Relaxed structures: amorphous La45Ti31W24 oxide

A learned potential made each cell by melting and quenching, and DFT then relaxed it at 0 K.

A cell of the glass, with its volume free (La16O68Ti10W8), relaxed in r2SCAN+rVV10:
102
Lattice="11.1841 0 0 0 11.1841 0 0 0 11.1841" pbc="T T T"
Ti 5.917 7.694 0.054
W 8.406 2.178 0.29
O 0.28 4.202 0.301
O 9.63 10.151 0.32
O 3.192 0.034 0.385
O 6.991 9.131 0.506
O 2.125 6.584 0.674
O 9.946 1.479 0.922
O 7.184 6.63 1.039
O 2.62 3.392 1.101
O 8.145 3.752 1.299
O 7.464 1.133 1.609
O 4.954 2.165 1.69
La 5.769 4.34 1.703
La 5.452 10.992 1.681
La 0.27 8.087 1.765
O 5.064 8.297 1.821
O 0.434 10.663 1.776
O 10.399 5.967 2.224
Ti 7.553 8.216 2.296
O 9.263 8.677 2.417
O 2.537 9.101 2.43
Ti 3.327 2.229 2.506
La 1.084 4.534 2.501
La 9.117 11.046 2.665
O 1.524 1.607 2.759
O 4.239 5.986 2.932
W 3.734 7.752 2.945
O 7.016 9.818 3.132
Ti 1.905 11.045 3.13
O 3.687 0.428 3.226
O 1.91 6.822 3.453
O 10.475 3.394 3.586
O 6.531 4.481 3.803
O 7.319 7.225 3.801
O 3.393 3.364 3.892
La 8.674 5.231 3.91
O 0.447 8.799 4.231
O 4.242 8.362 4.5
O 10.272 0.792 4.584
O 1.662 11.112 4.898
W 10.407 2.502 5.19
W 1.353 7.499 5.162
La 4.885 5.029 5.331
O 7.573 0.16 5.424
O 8.822 3.308 5.49
La 7.03 8.835 5.467
O 5.377 1.963 5.65
O 0.073 6.413 5.749
O 0.818 3.205 5.759
O 9.433 8.66 5.765
La 3.003 1.689 5.901
O 2.791 6.502 5.956
O 8.741 5.841 6.242
La 11.067 10.367 6.317
O 5.119 10.453 6.356
W 6.286 0.683 6.536
O 1.654 8.73 6.516
O 5.67 7.284 6.578
O 3.443 3.773 6.967
Ti 9.53 7.283 6.978
O 10.163 1.843 7.104
O 6.244 4.788 7.323
La 1.541 5.008 7.538
La 3.814 8.401 7.548
O 1.387 0.835 7.553
O 7.129 2.056 7.697
O 7.948 7.822 7.731
La 8.487 3.936 7.813
O 7.056 10.788 8.093
Ti 6.477 6.529 8.163
O 10.452 8.809 8.21
O 4.867 1.235 8.32
O 10.638 6.236 8.412
Ti 0.157 1.573 8.563
O 4.441 6.277 8.675
O 3.077 10.325 8.845
O 0.648 3.319 8.881
La 4.761 3.787 8.925
O 1.991 7.194 9.03
O 10.441 0.051 9.31
Ti 6.617 1.144 9.309
O 7.68 5.601 9.302
Ti 0.158 7.728 9.326
O 6.273 7.958 9.498
La 8.292 9.484 9.579
O 3.154 2.158 9.842
O 2.62 4.741 9.826
W 3.72 0.406 9.903
O 9.181 3.159 10.083
O 8.088 0.664 10.295
O 6.526 2.686 10.388
W 3.245 6.545 10.434
O 5.471 11.174 10.416
O 0.89 9.457 10.55
O 0.899 1.385 10.612
O 3.997 8.187 10.592
Ti 1.585 3.291 10.684
O 10.311 7.517 10.781
La 9.32 5.419 11.146
W 0.023 10.938 11.076
O 4.793 5.798 11.175

A cell of the glass, with its volume free (La14O65Ti10W8), relaxed in r2SCAN+rVV10:
97
Lattice="11.1256 0 0 0 11.1256 0 0 0 11.1256" pbc="T T T"
W 1.412 10.317 0.136
La 1.078 6.82 0.345
La 3.681 1.678 0.391
O 4.939 3.877 0.446
O 8.83 9.128 0.476
O 10.202 4.709 0.898
O 3.133 10.566 0.856
O 11.074 10.868 1.03
Ti 6.637 4.59 1.125
O 5.77 6.205 1.108
O 3.425 7.289 1.058
O 5.348 9.113 1.123
La 7.099 10.742 1.096
O 2.148 4.852 1.232
Ti 3.873 5.404 1.183
La 10.542 2.156 1.4
O 1.661 1.977 1.649
O 1.548 8.965 1.668
Ti 3.701 8.923 1.908
O 5.272 1.18 2.06
O 8.081 5.696 2.147
O 10.633 6.99 2.266
W 9.813 5.425 2.56
O 7.905 1.548 2.691
O 6.492 3.824 2.76
O 4.089 5.151 2.958
La 2.316 3.505 3.225
O 10.793 3.915 3.244
Ti 6.024 2.142 3.311
La 10.96 9.337 3.281
O 8.394 10.07 3.353
O 4.212 8.57 3.543
O 10.298 0.76 3.645
La 5.749 6.729 3.637
W 8.588 0.549 4.157
O 1.209 7.39 4.23
O 4.581 2.51 4.466
O 9.403 5.719 4.453
O 6.538 0.804 4.648
O 1.391 2.02 4.895
O 0.952 10.381 5.092
O 8.725 2.532 5.216
O 1.883 4.76 5.15
O 3.778 10.919 5.238
O 3.697 6.679 5.388
O 9.967 8.486 5.431
Ti 2.114 0.53 5.592
O 6.197 5.342 5.606
O 6.442 7.966 5.596
W 1.871 6.68 5.699
La 10.957 3.5 5.798
O 8.659 0.089 5.948
Ti 5.158 0.99 5.908
Ti 9.719 6.789 5.9
La 4.219 4.242 6.152
O 0.112 6.014 6.524
La 4.31 8.84 6.53
O 3.436 1.797 6.737
Ti 6.723 6.634 6.753
O 1.948 8.165 6.755
Ti 8.097 2.075 6.851
O 6.143 2.359 6.854
La 10.576 10.156 7.05
O 5.679 10.832 7.126
O 8.532 6.361 7.225
O 1.543 0.341 7.469
O 9.979 1.644 7.517
O 2.546 5.671 7.502
O 1.573 3.194 7.687
O 5.4 6.997 7.907
O 8.244 3.519 8.01
W 2.462 1.699 8.404
O 9.124 8.891 8.397
O 4.243 3.991 8.456
O 7.725 0.953 8.591
O 4.129 1.296 9.028
W 2.493 4.747 9.037
O 4.438 9.535 9.024
Ti 5.799 10.704 9.052
La 6.152 2.907 9.284
W 9.446 1.244 9.401
O 10.453 10.926 9.422
La 9.419 4.947 9.567
O 0.806 5.199 9.58
O 6.947 9.464 9.825
O 2.388 2.998 9.914
O 1.817 0.565 10.032
O 10.396 2.686 10.008
O 7.551 6.847 9.975
W 8.687 8.273 10.024
O 3.355 5.881 10.169
O 10.128 7.163 10.243
La 5.235 7.666 10.247
O 1.244 8.925 10.181
O 5.878 0.737 10.528
O 7.616 4.012 10.836
O 8.714 1.055 11.082

A cell of the glass, with its volume free (La14O65Ti10W8), relaxed in r2SCAN+rVV10:
97
Lattice="11.2955 0 0 0 11.2955 0 0 0 11.2955" pbc="T T T"
La 8.932 5.493 0.107
O 7.211 7.19 0.058
O 1.241 10.144 0.052
O 1.7 7.366 0.266
Ti 4.316 0.117 0.567
La 6.916 2.247 0.816
O 6.089 11.104 0.895
O 4.282 1.876 1.02
Ti 3.721 3.731 1.024
O 5.482 4.213 1.05
Ti 0.873 5.984 1.047
O 10.163 0.721 1.131
O 1.27 1.326 1.249
O 8.592 9.531 1.236
O 2.199 4.872 1.564
O 3.331 10.759 1.904
O 8.324 4.235 2.039
O 10.21 6.165 2.063
La 2.255 8.765 2.108
O 4.567 8.276 2.512
Ti 11.161 1.534 2.595
La 6.706 9.622 2.754
O 11.228 3.397 2.94
O 1.098 6.816 2.895
O 3.714 3.481 3.053
O 6.57 2.224 3.217
Ti 9.736 4.476 3.192
O 0.179 9.105 3.427
La 3.3 1.241 3.454
O 9.537 1.45 3.489
La 5.845 4.562 3.498
W 10.633 7.497 3.735
O 8.905 7.947 3.678
O 6.386 6.795 3.783
O 0.819 0.86 3.944
La 1.898 4.746 4.019
O 5.061 11.161 4.077
Ti 7.908 1.62 4.233
Ti 4.743 7.559 4.163
O 10.661 5.622 4.421
O 3.878 5.945 4.363
O 7.812 11.068 4.547
O 8.922 3.641 4.655
O 3.368 8.952 4.855
O 5.945 8.956 4.978
O 2.512 2.688 5.41
O 10.85 7.729 5.577
O 3.119 0.156 5.684
O 6.761 4.827 5.715
W 4.633 10.193 5.664
La 10.726 2.128 5.801
La 7.507 7.187 5.946
La 0.939 9.904 5.888
O 8.02 1.864 6.048
O 1.83 6.29 5.986
O 9.994 11.16 6.183
O 0.324 4.139 6.444
O 4.971 7.163 6.357
Ti 8.12 4.027 6.482
O 6.166 11.028 6.525
W 8.195 11.037 6.508
Ti 11.111 5.89 6.598
O 9.136 5.53 6.678
W 3.519 6.166 6.748
O 4.126 4.511 6.844
O 8.171 9.31 6.847
W 2.684 1.738 6.936
O 1.105 0.871 7.132
O 4.144 9.769 7.389
O 4.317 1.418 7.693
O 1.219 9.122 7.81
O 9.624 2.873 7.915
O 2.365 3.046 8.145
O 7.119 3.648 8.088
O 8.091 0.475 8.218
O 0.016 5.99 8.307
O 3.136 6.586 8.415
O 7.223 7.053 8.37
La 5.734 10.866 8.901
Ti 8.108 2.402 8.955
La 4.733 3.495 9.002
La 0.36 3.823 9.109
La 2.462 8.766 9.49
W 6.224 7.224 9.825
O 4.943 8.488 9.773
O 7.505 9.361 9.809
O 0.464 1.437 9.885
O 6.366 1.795 9.854
O 5.416 5.661 9.867
O 3.777 10.914 10.232
O 10.104 10.561 10.339
O 8.597 3.162 10.538
O 3.154 3.731 10.642
O 9.844 7.702 10.675
W 8.974 9.235 10.831
O 11.193 4.976 11.129
W 0.273 0.368 11.265

A cell of the glass, with its volume free (La16O67Ti11W7), relaxed in r2SCAN+rVV10:
101
Lattice="11.1149 0 0 0 11.1149 0 0 0 11.1149" pbc="T T T"
W 10.389 5.101 0.062
O 5.447 9.742 0.225
O 6.27 3.718 0.346
O 0.897 10.031 0.374
O 3.744 6.898 0.759
O 10.889 1.517 1.067
La 2.199 2.489 1.095
O 0.816 5.008 1.115
Ti 7.744 3.358 1.226
Ti 4.974 8.258 1.25
Ti 10.665 10.705 1.321
La 1.62 7.645 1.406
O 9.514 4.354 1.5
O 8.417 6.797 1.451
La 4.871 5.143 1.813
Ti 8.71 8.687 1.818
O 10.46 8.74 1.828
O 8.627 10.593 1.752
O 2.821 0.595 1.919
O 7.296 1.734 1.917
O 3.481 9.095 1.941
O 5.946 7.388 2.565
O 7.11 4.533 2.719
O 3.81 3.199 2.93
O 2.062 6.169 3.136
Ti 7.844 6.288 3.14
O 0.077 11.023 3.124
Ti 7.295 0.464 3.32
O 6.182 10.085 3.339
O 1.088 2.435 3.477
La 0.243 4.757 3.45
O 9.717 2.923 3.599
O 8.224 8.224 3.576
La 3.514 10.633 3.854
W 10.747 1.457 3.99
O 9.209 5.68 4.134
O 8.831 0.689 4.349
O 6.271 1.463 4.387
O 4.671 5.22 4.376
Ti 6.226 8.484 4.382
O 1.471 8.622 4.427
O 4.495 8.368 4.591
W 3.86 3.429 4.731
O 6.8 6.62 4.827
La 7.813 3.241 4.904
La 2.864 6.771 5.215
O 2.395 4.226 5.303
O 10.235 9.547 5.431
O 3.561 1.788 5.462
O 0.367 5.787 5.627
O 1.887 10.873 5.648
O 10.936 1.458 5.752
O 5.392 3.55 5.926
Ti 5.842 5.48 6.001
W 0.84 9.344 5.988
La 9.101 7.289 6.099
O 7.096 8.829 6.122
O 4.824 10.476 6.123
O 7.546 4.973 6.617
La 9.143 0.059 6.922
O 7.784 2.104 6.869
O 4.657 6.326 6.946
O 2.565 8.593 6.874
O 0.222 7.842 7.044
La 5.54 1.326 7.079
O 0.596 3.554 7.347
W 0.48 5.301 7.372
Ti 3.937 9.644 7.429
La 1.703 1.404 7.471
O 0.378 10.464 7.653
O 8.976 8.986 7.941
O 9.963 5.668 8.024
Ti 7.066 8.904 7.981
O 1.928 5.89 8.237
O 3.746 2.732 8.378
O 5.138 8.694 8.431
O 7.075 10.716 8.418
O 3.45 11.083 8.423
O 10.003 1.744 8.486
La 7.923 3.83 8.647
O 7.346 7.188 8.757
O 5.64 4.598 9.032
O 6.271 2.073 9.345
La 0.111 8.772 9.296
La 4.043 6.68 9.352
W 4.744 3.141 9.825
O 1.152 1.49 9.982
O 2.387 8.394 9.989
O 10.871 3.762 10.076
W 10.426 1.657 10.238
O 8.589 5.32 10.443
O 9.852 11.021 10.433
Ti 7.661 7.04 10.557
O 10.819 6.827 10.737
La 7.229 0.088 10.786
O 8.713 2.403 10.805
O 4.201 1.698 10.927
O 3.657 4.258 10.895
La 3.209 10.563 10.889
O 8.144 8.78 11
O 5.974 6.892 11.078

A cell of the glass, with its volume free (La14O65Ti10W8), relaxed in r2SCAN+rVV10:
97
Lattice="11.2378 0 0 0 11.2378 0 0 0 11.2378" pbc="T T T"
O 1.918 4.328 0.007
Ti 1.709 0.049 0.149
O 10.122 4.435 0.093
O 1.149 7.334 0.164
La 3.854 2.547 0.275
W 4.367 7.144 0.387
O 8.06 2.824 0.632
O 5.928 7.948 0.605
O 4.605 5.402 1.005
O 9.213 0.455 1.136
O 1.527 1.584 1.129
O 1.528 9.689 1.166
La 8.144 7.389 1.275
O 10.164 9.099 1.305
La 10.429 2.416 1.47
W 0.418 8.207 1.647
O 10.634 6.622 1.783
O 6.663 0.943 1.893
O 3.323 7.487 1.891
O 7.569 9.567 2.28
O 3.576 0.372 2.472
O 3.531 2.968 2.612
Ti 8.16 0.24 2.65
Ti 2.287 1.635 3.136
O 1.528 5.123 3.14
La 3.855 5.429 3.237
La 3.153 9.468 3.332
O 0.586 2.715 3.392
O 0.784 8.46 3.444
O 1.063 11.196 3.397
O 8.834 1.797 3.519
O 8.102 7.531 3.617
O 5.42 8.45 3.717
O 9.649 10.407 3.707
La 5.226 1.297 3.941
O 6.302 5.166 3.933
W 7.037 9.061 4.003
O 9.798 4.192 4.247
W 0.425 4.381 4.327
O 7.001 10.906 4.307
W 11.182 10.43 4.622
O 2.901 1.539 4.845
O 2.827 7.206 4.775
O 0.042 6.196 4.97
Ti 8.585 2.809 5.094
O 4.294 10.54 5.107
O 4.343 4.109 5.171
O 6.701 2.619 5.282
Ti 1.237 7.656 5.315
La 8.966 6.517 5.478
O 1.814 9.787 5.5
O 10.663 8.851 5.65
O 10.934 0.49 5.744
W 6.106 4.621 5.655
O 1.177 3.825 5.816
O 7.523 8.734 5.805
O 8.017 4.468 6.049
O 6.197 6.262 6.412
O 9.006 2.013 6.612
W 3.221 10.917 6.593
La 3.212 3.014 6.908
O 4.474 0.951 7.115
O 1.005 7.528 7.106
O 1.861 0.719 7.265
O 5.538 3.908 7.446
O 9.219 7.383 7.626
Ti 10.608 8.501 7.611
Ti 7.635 9.324 7.59
O 3.507 9.642 7.828
La 6.927 1.98 7.948
O 6.701 10.798 7.851
La 10.76 1.144 8.049
O 9.39 10.034 7.956
O 2.546 5.108 8.148
La 6.366 5.927 8.815
O 6.735 8.335 8.788
O 0.321 3.134 8.878
La 2.248 7.587 9.026
O 7.798 3.991 9.066
O 0.208 8.902 9.15
O 3.009 2.894 9.356
W 1.649 4.2 9.466
O 0.518 5.808 9.458
O 8.697 1.187 9.68
La 5.229 10.225 9.787
O 4.308 6.369 9.882
O 0.287 0.258 10.283
O 5.925 1.509 10.25
La 9.621 10.068 10.417
O 9.567 7.253 10.614
O 3.308 0.331 10.67
O 3.61 8.639 10.696
Ti 8.336 4.195 10.758
O 7.302 10.465 10.87
Ti 10.863 6.149 11.027
Ti 7.477 1.064 11.13
O 7.333 5.612 11.149
